Relaxed surfaces of Ba6Ga7O16 (I-43d)

Miller indices refer to the conventional cell with roughly a = 13.1 Å. A slab's termination, or an adsorbate's site, needn't be the most stable one. Unless it was free, the lattice is the bulk crystal's, which may come from another functional.

A (100) slab (24 Ba, 28 Ga and 64 O atoms), relaxed in r2SCAN with the first 49 atoms held:
116
Lattice="13.0371 0 0 0 13.0371 0 0 0 28.5564" pbc="T T F"
O 5.687 0.832 11.957
O 7.35 5.687 11.957
O 11.103 0.452 12.218
O 1.934 6.067 12.218
O 5.947 8.453 12.337
O 7.09 11.103 12.337
Ga 0.205 6.723 12.584
Ga 12.832 12.832 12.584
Ba 3.259 1.349 12.789
Ga 9.778 1.63 12.789
Ga 3.259 4.889 12.789
Ba 9.778 5.17 12.789
Ba 3.259 8.429 12.789
Ba 9.778 11.127 12.789
Ga 6.314 6.723 12.994
Ga 6.723 12.832 12.994
O 0.571 8.453 13.241
O 12.466 11.103 13.241
O 8.453 0.452 13.36
O 4.584 6.067 13.36
O 0.832 0.832 13.621
O 12.205 5.687 13.621
O 10.349 2.807 14.114
Ba 0 3.259 14.138
O 2.688 3.711 14.114
Ga 0 9.778 14.419
O 6.971 7.09 14.723
Ba 6.519 9.778 14.699
O 6.067 12.466 14.723
O 4.091 8.946 15.216
O 8.946 10.61 15.216
O 3.711 1.325 15.477
O 9.326 5.193 15.477
O 11.712 9.207 15.596
O 1.325 10.349 15.596
Ga 3.055 3.055 15.844
Ga 9.982 3.464 15.844
Ba 1.349 0 16.048
Ga 4.889 0 16.048
Ba 8.429 0 16.048
Ba 4.608 6.519 16.048
Ga 8.148 6.519 16.048
Ba 11.688 6.519 16.048
Ga 9.982 9.573 16.253
Ga 3.055 9.982 16.253
O 1.325 2.688 16.5
O 11.712 3.831 16.5
O 9.326 7.844 16.619
O 3.711 11.712 16.619
Ba 0 3.259 7.83
Ga 6.519 3.259 7.854
O 0.41 0.79 8.441
O 12.627 5.728 8.441
O 10.798 2.525 8.873
O 2.239 3.993 8.873
O 10.218 7.803 9.114
O 2.819 11.753 9.114
O 5.201 2.707 9.193
O 7.836 3.811 9.193
Ba 11.259 0.145 9.429
Ba 1.778 6.374 9.429
Ba 7.939 6.531 9.493
Ga 9.57 9.49 9.46
Ga 3.467 10.065 9.46
Ba 5.098 13.025 9.493
Ga 1.62 0.079 9.556
Ga 11.417 6.439 9.556
Ga 3.443 3.029 9.752
Ga 9.594 3.489 9.752
O 2.917 1.272 10.204
O 10.12 5.246 10.204
O 2.412 8.896 10.347
O 7.945 9.066 10.264
O 5.092 10.49 10.264
O 10.625 10.66 10.347
Ba 0 9.778 10.817
O 12.515 7.132 10.94
O 0.522 12.423 10.94
Ga 6.519 9.778 11.158
Ba 6.519 3.259 11.415
O 9.213 2.814 11.511
O 3.824 3.704 11.511
O 9.027 2.439 16.966
O 4.011 4.08 16.966
O 6.052 0.526 17.348
O 6.985 5.993 17.348
Ga 0 3.259 17.664
Ba 6.519 3.259 17.729
O 2.606 9.3 17.924
O 10.431 10.255 17.924
Ba 0 9.778 17.987
O 4.51 6.996 18.574
O 12.186 7.32 18.556
O 0.851 12.236 18.556
O 8.527 12.56 18.574
O 12.351 1.91 18.72
O 0.686 4.608 18.72
Ga 6.778 0.111 19.08
Ga 12.513 0.162 19.085
Ga 0.524 6.356 19.085
Ga 6.259 6.408 19.08
Ga 3.357 8.228 19.293
Ga 9.68 11.327 19.293
Ba 9.57 7.975 19.361
Ba 3.467 11.58 19.361
Ba 9.6 1.842 19.458
Ba 3.437 4.676 19.458
O 7.199 1.76 19.677
O 5.838 4.758 19.677
O 2.006 6.997 19.824
O 11.031 12.559 19.824
O 7.218 7.651 19.932
O 5.819 11.905 19.932
O 3.994 9.423 20.462
O 9.043 10.133 20.462
Ba 6.519 9.778 21.057

A (310) slab (36 Ba, 42 Ga and 96 O atoms), relaxed in r2SCAN with the first 60 atoms held:
174
Lattice="13.0371 0 0 -6.5185 20.6134 0 0 0 27.8643" pbc="T T F"
Ba 6.519 5.935 11.719
O -0.452 18.959 12.023
O 2.688 8.615 12.136
Ba -5.17 17.521 12.146
Ga -1.63 17.521 12.146
Ba 1.91 17.521 12.146
O 9.207 5.815 12.155
O -0.452 16.084 12.268
Ba 0 8.494 12.572
O 4.091 11.359 12.65
O -1.325 10.916 12.777
O 0.571 13.389 12.807
Ga -3.055 10.177 12.917
Ba 3.259 13.825 12.927
Ga 0.205 20.484 12.917
Ga 12.832 0.259 13.047
O 10.349 8.329 12.993
O 2.807 4.053 13.13
O 5.947 14.247 13.093
O 0.452 2.016 13.246
Ga 3.055 10.048 13.306
O 1.934 19.929 13.424
Ba 6.519 11.586 13.603
O -2.807 17.644 13.583
Ga 9.778 6.699 13.692
Ga 0 11.853 13.692
O -5.687 19.561 13.702
O 11.103 0.399 13.786
O 1.325 10.555 13.861
Ba 3.259 6.611 13.958
O 5.687 0.526 14.228
Ga 1.63 3.092 14.207
Ba 5.17 3.092 14.207
Ba 11.127 3.092 14.207
O 5.687 5.658 14.186
O 8.946 10.833 14.228
O 2.428 15.965 14.186
Ba -3.259 20.187 14.456
O 11.103 5.785 14.628
O 7.844 16.243 14.553
O 0.832 7.236 14.712
Ga 6.519 14.945 14.722
Ga 3.259 20.098 14.722
O 3.711 9.153 14.831
Ba 0 15.211 14.811
O 8.453 6.869 14.989
Ga -3.464 16.75 15.108
O 0.452 4.168 15.168
O 2.807 2.131 15.283
O -0.571 12.551 15.321
Ga -0.205 5.925 15.367
O 3.831 18.469 15.42
Ga 6.723 6.313 15.496
Ba -3.259 12.972 15.487
Ga 3.464 16.62 15.496
O 7.09 13.409 15.607
O 5.193 15.881 15.637
O -2.428 15.439 15.764
Ba 6.519 18.303 15.842
O 6.067 10.714 16.145
Ga 11.315 5.19 7.727
O -0.456 6.845 7.713
Ba 1.682 5.206 8.014
Ba 8.009 4.955 8.101
O -3.915 16.917 8.062
Ba 6.663 16.719 8.377
Ba 3.226 1.412 8.502
O -0.352 4.206 8.51
O 2.993 13.228 8.707
O 5.257 19.017 8.773
O -2.514 19.74 8.831
O 0.848 0.892 8.939
O 3.852 16.425 8.941
O 5.833 1.876 9.02
Ga 0.117 7.847 9.031
O 6.982 10.273 9.206
O -3.643 12.368 9.243
Ga 3.729 18.187 9.19
Ga -3.501 18.272 9.194
O 7.237 7.143 9.349
Ga 6.303 8.655 9.376
O 10.02 5.387 9.453
O 1.806 7.375 9.525
Ba -3.166 14.926 9.477
Ba -0.149 19.956 9.483
Ga 3.2 14.757 9.585
Ga 6.605 20.043 9.64
O 4.557 8.685 9.763
O 2.528 3.663 9.94
Ba 4.453 11.64 9.851
O -5.246 18.657 9.857
Ba -1.44 11.536 10.035
O 2.397 19.049 9.966
O -0.845 8.865 10.097
Ga 8.153 11.444 10.136
O -0.942 13.908 10.186
Ba 9.748 7.87 10.293
O 7.793 3.882 10.405
Ba 0.025 2.73 10.499
O 7.413 15.464 10.522
Ga 6.424 2.567 10.577
Ga 3.247 7.719 10.625
O 4.609 14.191 10.723
O -2.782 17.387 10.729
O 1.929 15.171 10.927
Ga 9.565 4.402 10.956
O 6.878 12.411 11.068
O 9.191 10.292 11.236
O 12.356 0.033 11.252
O 3.862 6.114 11.323
Ga 6.36 14.207 11.26
Ga 0.212 14.577 11.348
Ba 9.774 0.606 11.376
Ga 3.465 4.256 11.356
O 7.085 1.086 11.529
O 10.554 3.05 11.568
O 5.214 3.599 11.562
O 9.234 0.437 16.171
Ga 4.916 9.293 16.233
O -3.788 18.218 16.152
Ba 8.573 9.271 16.342
Ba 0.949 9.387 16.272
O 6.043 7.819 16.427
O 10.906 3.029 16.657
Ba 6.671 0.368 16.752
O 5.242 2.635 16.848
O 6.995 5.128 16.849
Ba 9.568 5.104 16.884
O 3.958 0.07 16.983
Ga 3.515 1.879 17.036
Ga 6.671 12.248 17.043
O -0.776 6.404 17.167
Ga -0.252 12.677 17.194
O 2.711 16.439 17.194
O 0.314 14.43 17.283
Ga 9.787 1.772 17.403
O -1.642 9.387 17.384
O 8.421 11.763 17.481
O 8.099 2.601 17.609
O 3.736 9.424 17.69
Ga -3.241 19.123 17.719
Ga 6.529 3.566 17.818
O -1.987 12.779 17.888
Ga -2.039 7.73 18.031
O 0.826 11.427 17.963
O 9.237 7.336 18.076
Ba -0.031 2.701 18.216
O 5.464 12.835 18.207
O 2.515 2.542 18.335
Ga 1.609 15.363 18.259
O 5.799 17.803 18.34
Ba 3.607 19.221 18.308
Ba 5.021 15.357 18.355
Ba -2.058 15.487 18.367
O -1.81 18.112 18.371
O 10.84 0.983 18.627
O 1.392 8.02 18.577
Ga 3.18 7.988 18.632
O -4.808 19.258 18.578
O 1.031 19.436 18.61
Ga 0.249 6.504 18.849
Ga -0.059 18.11 18.802
Ga -3.345 11.771 18.869
Ba 3.278 11.963 18.881
Ba 6.664 6.684 18.973
Ga -5.532 17.623 19.121
O 2.763 14.307 19.151
O 0.335 16.405 19.17
O 5.956 4.329 19.341
O 0.937 4.953 19.304
O 4.166 6.851 19.481
O -1.107 7.512 19.624
Ba -0.605 10.043 19.575
Ba 3.405 4.308 19.802

A (110) slab (24 Ba, 28 Ga and 64 O atoms), relaxed in r2SCAN with the first 60 atoms held:
116
Lattice="11.2904 0 0 -3.7635 10.6447 0 0 0 34.1529" pbc="T T F"
O -3.238 9.719 12.425
O 2.578 5.461 12.509
Ba 0.779 3.441 12.846
Ga 8.468 1.996 13.044
O 1.402 9.966 13.02
O 10.243 1.441 13.149
O 8.223 6.714 13.233
Ba 0.779 7.433 13.243
O 8.223 3.792 13.473
Ga 0.118 0.167 13.907
O 1.707 1.162 14.112
O -0.441 5.322 14.197
Ga 3.409 5.322 14.197
O 5.204 5.322 14.197
Ga 9.054 5.322 14.197
O 7.353 1.162 14.281
Ga 5.763 0.167 14.486
O 2.578 3.792 14.92
O 4.597 1.441 15.245
O 2.578 6.714 15.16
Ba 6.424 7.433 15.151
Ga 2.823 1.996 15.349
O 7.047 9.966 15.373
Ba 6.424 3.441 15.547
O 8.223 5.461 15.884
O 2.408 9.719 15.968
Ba 8.63 0.229 16.501
Ba 0.779 5.093 16.501
Ga 2.823 7.984 16.501
O 4.597 8.171 17.034
O 2.408 1.59 17.119
Ba -2.661 9.865 17.455
O 7.047 1.982 17.63
Ga 8.468 5.988 17.654
O 1.707 7.33 17.842
O 7.353 7.476 17.758
Ba 4.866 0.551 17.852
O -1.048 6.356 18.082
Ga 5.763 8.151 18.516
O 6.171 9.981 18.722
Ga 2 2.327 18.806
O 1.402 4.019 18.806
Ga 0.118 7.649 18.806
O -0.48 9.342 18.806
O 8.053 4.658 18.89
Ga 7.645 2.828 19.095
O 0.834 1.033 19.529
O 3.589 2.007 19.77
Ba 2.985 5.873 19.76
O 9.234 2.153 19.854
Ga 10.35 0.665 19.958
O 5.165 7.304 19.982
Ba -0.779 4.543 20.157
O 0.526 6.912 20.493
O 6.479 2.849 20.578
Ga 4.704 2.661 21.111
Ba 6.748 5.551 21.111
Ba -1.103 10.416 21.111
O 4.289 4.397 21.644
O 10.105 0.139 21.728
Ba 4.829 4.905 8.047
O 6.374 6.737 8.044
O 3.691 2.175 8.467
Ba 8.736 5.614 8.573
O -0.673 7.089 8.634
Ga 4.798 0.813 8.874
O 6.558 0.988 8.938
O 9.172 2.922 9.134
O 2.605 4.719 9.539
Ga 6.009 7.692 9.538
Ga 2.525 2.949 9.616
Ga 7.52 2.457 9.687
O 6.394 3.882 9.666
O 0.504 9.949 9.687
O 5.528 9.393 9.801
Ga 0.062 8.059 9.876
Ba 10.396 0.915 10.182
O 4.587 6.612 10.4
O 7.511 7.177 10.582
O 1.541 2.037 10.742
O 1.669 7.496 10.719
Ga 2.867 6.1 10.759
Ba 3.222 9.707 10.776
O 7.893 1.568 11.359
O -1.002 8.214 11.47
Ba 6.374 5.145 11.825
Ba 2.97 0.12 11.943
Ga -2.799 7.988 11.883
O 8.977 4.557 22.109
Ba 4.547 8.721 22.174
O 2.697 6.732 22.279
Ga 0.948 7.309 22.273
O 4.535 1.358 22.412
O 0.742 9.118 22.495
Ba 8.261 2.111 22.561
Ga 3.854 5.474 23.15
O 5.382 6.497 23.251
O 1.438 0.037 23.385
Ga 10.925 0.007 23.419
O -0.176 6.508 23.498
Ga 1.466 10.561 23.501
Ga -1.854 5.512 23.604
O 3.292 10.585 23.628
O 8.245 6.91 23.73
O 6.311 9.152 24.108
O 9.977 1.316 24.359
O 3.027 4.564 24.431
Ba 2.82 2.013 24.674
Ga 6.566 7.179 24.712
Ba -1.321 8.733 24.659
O -1.391 4.395 24.976
O 0.491 10.519 25.026
Ba 1.007 5.259 25.614
Ga 10.275 2.672 25.738
Ba 4.735 10.314 25.699
O 0.807 2.868 25.934

A (100) slab (24 Ba, 28 Ga and 64 O atoms), relaxed in RPBE with the first 62 atoms held:
116
Lattice="13.329 0 0 0 13.329 0 0 0 28.8835" pbc="T T F"
O 12.876 7.275 10.911
O 0.453 12.718 10.911
Ba 0 9.997 10.987
Ga 6.664 9.997 11.232
Ba 6.664 3.332 11.478
O 9.386 2.879 11.553
O 3.943 3.785 11.553
O 5.815 0.849 12.049
O 7.514 5.815 12.049
O 11.342 0.453 12.288
O 1.987 6.211 12.288
O 6.054 8.652 12.445
O 7.275 11.342 12.445
Ga 0.208 6.873 12.69
Ga 13.121 13.121 12.69
Ba 3.332 1.421 12.898
Ga 9.997 1.666 12.898
Ga 3.332 4.998 12.898
Ba 9.997 5.244 12.898
Ba 3.332 8.576 12.898
Ba 9.997 11.417 12.898
Ga 6.456 6.873 13.107
Ga 6.873 13.121 13.107
O 0.611 8.652 13.352
O 12.718 11.342 13.352
O 8.652 0.453 13.509
O 4.677 6.211 13.509
O 0.849 0.849 13.748
O 12.48 5.815 13.748
O 10.607 2.879 14.244
O 2.722 3.785 14.244
Ba 0 3.332 14.319
Ga 0 9.997 14.564
Ba 6.664 9.997 14.81
O 7.118 7.275 14.885
O 6.211 12.718 14.885
O 4.182 9.147 15.381
O 9.147 10.846 15.381
O 3.785 1.345 15.62
O 9.544 5.319 15.62
O 11.984 9.386 15.777
O 1.345 10.607 15.777
Ga 3.124 3.124 16.022
Ga 10.205 3.541 16.022
Ba 1.421 0 16.231
Ga 4.998 0 16.231
Ba 8.576 0 16.231
Ba 4.753 6.664 16.231
Ga 8.331 6.664 16.231
Ba 11.908 6.664 16.231
Ga 10.205 9.788 16.439
Ga 3.124 10.205 16.439
O 1.345 2.722 16.684
O 11.984 3.943 16.684
O 9.544 8.01 16.841
O 3.785 11.984 16.841
O 9.147 2.483 17.08
O 4.182 4.182 17.08
O 6.211 0.611 17.576
O 7.118 6.054 17.576
Ba 6.664 3.332 17.651
Ga 0 3.332 17.897
Ba 0 3.332 7.848
Ga 6.664 3.332 7.815
O 0.419 0.829 8.406
O 12.91 5.835 8.406
O 11.043 2.561 8.877
O 2.286 4.103 8.877
O 10.417 7.92 9.094
O 2.912 12.073 9.094
O 5.306 2.75 9.201
O 8.023 3.915 9.201
Ba 11.55 0.158 9.451
Ba 1.779 6.506 9.451
Ba 5.184 0.031 9.551
Ga 1.643 0.113 9.557
Ba 8.145 6.634 9.551
Ga 11.686 6.551 9.557
Ga 9.801 9.621 9.571
Ga 3.528 10.373 9.571
Ga 3.511 3.11 9.765
Ga 9.818 3.555 9.765
O 8.073 9.242 10.243
O 5.256 10.752 10.243
O 2.962 1.316 10.266
O 10.367 5.349 10.266
O 2.466 9.141 10.409
O 10.863 10.852 10.409
O 2.645 9.519 18.145
O 10.683 10.474 18.145
Ba 0 9.997 18.19
O 4.629 7.147 18.791
O 12.513 7.471 18.752
O 0.816 12.522 18.752
O 8.7 12.846 18.791
O 12.576 1.971 18.958
O 0.753 4.693 18.958
Ga 6.911 0.159 19.347
Ga 12.766 0.185 19.335
Ga 0.563 6.48 19.335
Ga 6.418 6.505 19.347
Ga 3.441 8.398 19.523
Ga 9.888 11.596 19.523
Ba 9.791 8.179 19.635
Ba 3.538 11.815 19.635
Ba 9.755 1.89 19.676
Ba 3.574 4.774 19.676
O 7.366 1.857 19.855
O 5.963 4.807 19.855
O 2.087 7.116 20.092
O 11.242 12.878 20.092
O 7.412 7.779 20.194
O 5.917 12.214 20.194
O 4.102 9.632 20.697
O 9.227 10.361 20.697
Ba 6.664 9.997 21.241

A (100) slab (24 Ba, 28 Ga and 64 O atoms), relaxed in RPBE with the first 86 atoms held:
116
Lattice="13.329 0 0 0 13.329 0 0 0 28.8835" pbc="T T F"
Ba 6.664 9.997 6.393
O 4.102 9.632 6.937
O 9.227 10.361 6.937
O 7.412 7.779 7.439
O 5.917 12.214 7.439
O 2.087 7.116 7.542
O 11.242 12.878 7.542
O 7.366 1.857 7.778
O 5.963 4.807 7.778
Ba 9.755 1.89 7.958
Ba 3.574 4.774 7.958
Ba 9.791 8.179 7.999
Ba 3.538 11.815 7.999
Ga 3.441 8.398 8.11
Ga 9.888 11.596 8.11
Ga 6.911 0.159 8.286
Ga 12.766 0.185 8.299
Ga 0.563 6.48 8.299
Ga 6.418 6.505 8.286
O 12.576 1.971 8.676
O 0.753 4.693 8.676
O 4.629 7.147 8.843
O 8.7 12.846 8.843
O 12.513 7.471 8.882
O 0.816 12.522 8.882
Ba 0 9.997 9.444
O 2.645 9.519 9.488
O 10.683 10.474 9.488
Ga 0 3.332 9.737
Ba 6.664 3.332 9.982
O 6.211 0.611 10.058
O 7.118 6.054 10.058
O 9.147 2.483 10.554
O 4.182 4.182 10.554
O 9.544 8.01 10.792
O 3.785 11.984 10.792
O 1.345 2.722 10.95
O 11.984 3.943 10.95
Ga 10.205 9.788 11.194
Ga 3.124 10.205 11.194
Ba 1.421 0 11.403
Ga 4.998 0 11.403
Ba 8.576 0 11.403
Ba 4.753 6.664 11.403
Ga 8.331 6.664 11.403
Ba 11.908 6.664 11.403
Ga 3.124 3.124 11.611
Ga 10.205 3.541 11.611
O 11.984 9.386 11.856
O 1.345 10.607 11.856
O 3.785 1.345 12.014
O 9.544 5.319 12.014
O 4.182 9.147 12.252
O 9.147 10.846 12.252
O 7.118 7.275 12.748
O 6.211 12.718 12.748
Ba 6.664 9.997 12.823
Ga 0 9.997 13.069
Ba 0 3.332 13.314
O 10.607 2.879 13.39
O 2.722 3.785 13.39
O 0.849 0.849 13.886
O 12.48 5.815 13.886
O 8.652 0.453 14.124
O 4.677 6.211 14.124
O 0.611 8.652 14.282
O 12.718 11.342 14.282
Ga 6.456 6.873 14.527
Ga 6.873 13.121 14.527
Ba 3.332 1.421 14.735
Ga 9.997 1.666 14.735
Ga 3.332 4.998 14.735
Ba 9.997 5.244 14.735
Ba 3.332 8.576 14.735
Ba 9.997 11.417 14.735
Ga 0.208 6.873 14.944
Ga 13.121 13.121 14.944
O 6.054 8.652 15.188
O 7.275 11.342 15.188
O 11.342 0.453 15.346
O 1.987 6.211 15.346
O 5.815 0.849 15.584
O 7.514 5.815 15.584
O 9.386 2.879 16.08
O 3.943 3.785 16.08
Ba 6.664 3.332 16.156
Ga 6.664 9.997 16.414
O 12.819 7.311 16.637
O 0.51 12.683 16.637
Ba 0 9.997 16.703
O 2.47 9.12 17.233
O 10.859 10.874 17.233
O 2.967 1.312 17.359
O 10.362 5.352 17.359
O 8.077 9.247 17.394
O 5.252 10.747 17.394
Ga 3.517 3.104 17.866
Ga 9.812 3.561 17.866
Ga 1.642 0.097 18.033
Ga 11.687 6.567 18.033
Ba 5.177 0.018 18.079
Ba 8.152 6.646 18.079
Ga 9.799 9.645 18.087
Ga 3.53 10.349 18.087
Ba 11.533 0.165 18.157
Ba 1.796 6.5 18.157
O 5.309 2.743 18.432
O 8.02 3.921 18.432
O 10.431 7.932 18.523
O 2.898 12.061 18.523
O 11.037 2.565 18.753
O 2.292 4.1 18.753
O 0.404 0.824 19.163
O 12.925 5.841 19.163
Ba 0 3.332 19.751
Ga 6.664 3.332 19.817

A (100) slab with C added as an adsorbate (24 Ba, 1 C, 28 Ga and 64 O atoms), relaxed in RPBE with the first 84 atoms held:
117
Lattice="13.329 0 0 0 13.329 0 0 0 28.8835" pbc="T T F"
Ba 0 3.332 6.598
Ga 6.664 3.332 6.565
O 0.419 0.829 7.156
O 12.91 5.835 7.156
O 11.043 2.561 7.627
O 2.286 4.103 7.627
O 10.417 7.92 7.844
O 2.912 12.073 7.844
O 5.306 2.75 7.951
O 8.023 3.915 7.951
Ba 11.55 0.158 8.201
Ba 1.779 6.506 8.201
Ba 5.184 0.031 8.301
Ga 1.643 0.113 8.307
Ba 8.145 6.634 8.301
Ga 11.686 6.551 8.307
Ga 9.801 9.621 8.321
Ga 3.528 10.373 8.321
Ga 3.511 3.11 8.515
Ga 9.818 3.555 8.515
O 2.962 1.316 9.016
O 10.367 5.349 9.016
O 8.073 9.242 8.993
O 5.256 10.752 8.993
O 2.466 9.141 9.159
O 10.863 10.852 9.159
O 12.876 7.275 9.661
Ba 0 9.997 9.737
O 0.453 12.718 9.661
Ga 6.664 9.997 9.982
Ba 6.664 3.332 10.228
O 9.386 2.879 10.303
O 3.943 3.785 10.303
O 5.815 0.849 10.799
O 7.514 5.815 10.799
O 11.342 0.453 11.038
O 1.987 6.211 11.038
O 6.054 8.652 11.195
O 7.275 11.342 11.195
Ga 0.208 6.873 11.44
Ga 13.121 13.121 11.44
Ba 3.332 1.421 11.648
Ga 9.997 1.666 11.648
Ga 3.332 4.998 11.648
Ba 9.997 5.244 11.648
Ba 3.332 8.576 11.648
Ba 9.997 11.417 11.648
Ga 6.456 6.873 11.857
Ga 6.873 13.121 11.857
O 0.611 8.652 12.102
O 12.718 11.342 12.102
O 8.652 0.453 12.259
O 4.677 6.211 12.259
O 0.849 0.849 12.498
O 12.48 5.815 12.498
O 10.607 2.879 12.994
O 2.722 3.785 12.994
Ba 0 3.332 13.069
Ga 0 9.997 13.314
O 7.118 7.275 13.635
Ba 6.664 9.997 13.56
O 6.211 12.718 13.635
O 4.182 9.147 14.131
O 9.147 10.846 14.131
O 3.785 1.345 14.37
O 9.544 5.319 14.37
O 11.984 9.386 14.527
O 1.345 10.607 14.527
Ga 3.124 3.124 14.772
Ga 10.205 3.541 14.772
Ba 1.421 0 14.981
Ga 4.998 0 14.981
Ba 8.576 0 14.981
Ba 4.753 6.664 14.981
Ga 8.331 6.664 14.981
Ba 11.908 6.664 14.981
Ga 10.205 9.788 15.189
Ga 3.124 10.205 15.189
O 1.345 2.722 15.434
O 11.984 3.943 15.434
O 9.544 8.01 15.591
O 3.785 11.984 15.591
O 9.147 2.483 15.83
O 4.182 4.182 15.83
O 6.194 0.557 16.258
O 7.115 6.11 16.281
C 1.391 3.148 16.748
Ba 6.661 3.3 16.73
O 2.597 9.541 16.889
Ba 13.259 10.069 16.929
O 10.619 10.494 16.89
Ga 12.809 3.52 17.207
O 0.586 12.688 17.423
O 4.527 7.136 17.513
O 12.425 7.705 17.464
O 8.604 12.806 17.586
Ga 6.774 0.021 18.047
O 12.011 1.964 18.005
Ga 12.503 0.214 18.125
Ga 6.309 6.498 18.067
Ga 3.281 8.322 18.249
Ba 3.398 4.68 18.349
Ga 0.177 6.512 18.282
Ga 9.771 11.515 18.298
Ba 9.718 8.105 18.359
Ba 3.396 11.735 18.422
O 12.685 4.91 18.524
O 5.856 4.817 18.629
O 1.907 6.957 18.659
O 7.11 1.681 18.752
Ba 9.532 1.703 18.819
O 5.778 12.033 18.821
O 7.314 7.734 18.94
O 11.126 12.708 18.985
O 9.074 10.268 19.43
O 3.873 9.524 19.495
Ba 6.525 9.873 19.977

A (100) slab with C added as an adsorbate (24 Ba, 1 C, 28 Ga and 64 O atoms), relaxed in RPBE with the first 86 atoms held:
117
Lattice="13.329 0 0 0 13.329 0 0 0 28.8835" pbc="T T F"
Ba 6.664 9.997 6.393
O 4.102 9.632 6.937
O 9.227 10.361 6.937
O 7.412 7.779 7.439
O 5.917 12.214 7.439
O 2.087 7.116 7.542
O 11.242 12.878 7.542
O 7.366 1.857 7.778
O 5.963 4.807 7.778
Ba 9.755 1.89 7.958
Ba 3.574 4.774 7.958
Ba 9.791 8.179 7.999
Ba 3.538 11.815 7.999
Ga 3.441 8.398 8.11
Ga 9.888 11.596 8.11
Ga 6.911 0.159 8.286
Ga 12.766 0.185 8.299
Ga 0.563 6.48 8.299
Ga 6.418 6.505 8.286
O 12.576 1.971 8.676
O 0.753 4.693 8.676
O 4.629 7.147 8.843
O 8.7 12.846 8.843
O 12.513 7.471 8.882
O 0.816 12.522 8.882
Ba 0 9.997 9.444
O 2.645 9.519 9.488
O 10.683 10.474 9.488
Ga 0 3.332 9.737
Ba 6.664 3.332 9.982
O 6.211 0.611 10.058
O 7.118 6.054 10.058
O 9.147 2.483 10.554
O 4.182 4.182 10.554
O 9.544 8.01 10.792
O 3.785 11.984 10.792
O 1.345 2.722 10.95
O 11.984 3.943 10.95
Ga 10.205 9.788 11.194
Ga 3.124 10.205 11.194
Ba 1.421 0 11.403
Ga 4.998 0 11.403
Ba 8.576 0 11.403
Ba 4.753 6.664 11.403
Ga 8.331 6.664 11.403
Ba 11.908 6.664 11.403
Ga 3.124 3.124 11.611
Ga 10.205 3.541 11.611
O 11.984 9.386 11.856
O 1.345 10.607 11.856
O 3.785 1.345 12.014
O 9.544 5.319 12.014
O 4.182 9.147 12.252
O 9.147 10.846 12.252
O 7.118 7.275 12.748
O 6.211 12.718 12.748
Ba 6.664 9.997 12.823
Ga 0 9.997 13.069
Ba 0 3.332 13.314
O 10.607 2.879 13.39
O 2.722 3.785 13.39
O 0.849 0.849 13.886
O 12.48 5.815 13.886
O 8.652 0.453 14.124
O 4.677 6.211 14.124
O 0.611 8.652 14.282
O 12.718 11.342 14.282
Ga 6.456 6.873 14.527
Ga 6.873 13.121 14.527
Ba 3.332 1.421 14.735
Ga 9.997 1.666 14.735
Ga 3.332 4.998 14.735
Ba 9.997 5.244 14.735
Ba 3.332 8.576 14.735
Ba 9.997 11.417 14.735
Ga 0.208 6.873 14.944
Ga 13.121 13.121 14.944
O 6.054 8.652 15.188
O 7.275 11.342 15.188
O 11.342 0.453 15.346
O 1.987 6.211 15.346
O 5.815 0.849 15.584
O 7.514 5.815 15.584
O 9.386 2.879 16.08
O 3.943 3.785 16.08
Ba 6.664 3.332 16.156
Ga 6.669 9.995 16.388
O 12.56 7.411 16.474
O 0.544 12.643 16.62
Ba 13.311 9.927 16.714
O 2.51 9.192 17.231
O 2.988 1.255 17.322
O 10.802 10.87 17.266
O 10.363 5.338 17.413
O 8.071 9.313 17.426
O 5.289 10.778 17.414
Ga 3.465 3.077 17.829
Ga 9.868 9.441 17.826
Ga 3.509 10.54 17.83
Ga 9.725 3.588 17.904
Ga 1.626 0.12 18.011
Ga 11.73 6.555 17.994
Ba 5.239 0.11 18.129
Ba 11.511 0.211 18.153
Ba 7.887 6.636 18.167
O 7.914 3.902 18.425
Ba 2.327 6.394 18.406
O 5.21 2.641 18.513
O 10.498 7.959 18.628
O 2.92 12.086 18.583
O 2.134 3.938 18.674
O 10.927 2.543 18.791
C 5.25 5.993 19.01
O 0.378 0.823 19.131
O 13.067 5.932 19.067
Ga 6.014 4.256 19.241
Ba 13.224 3.437 19.698
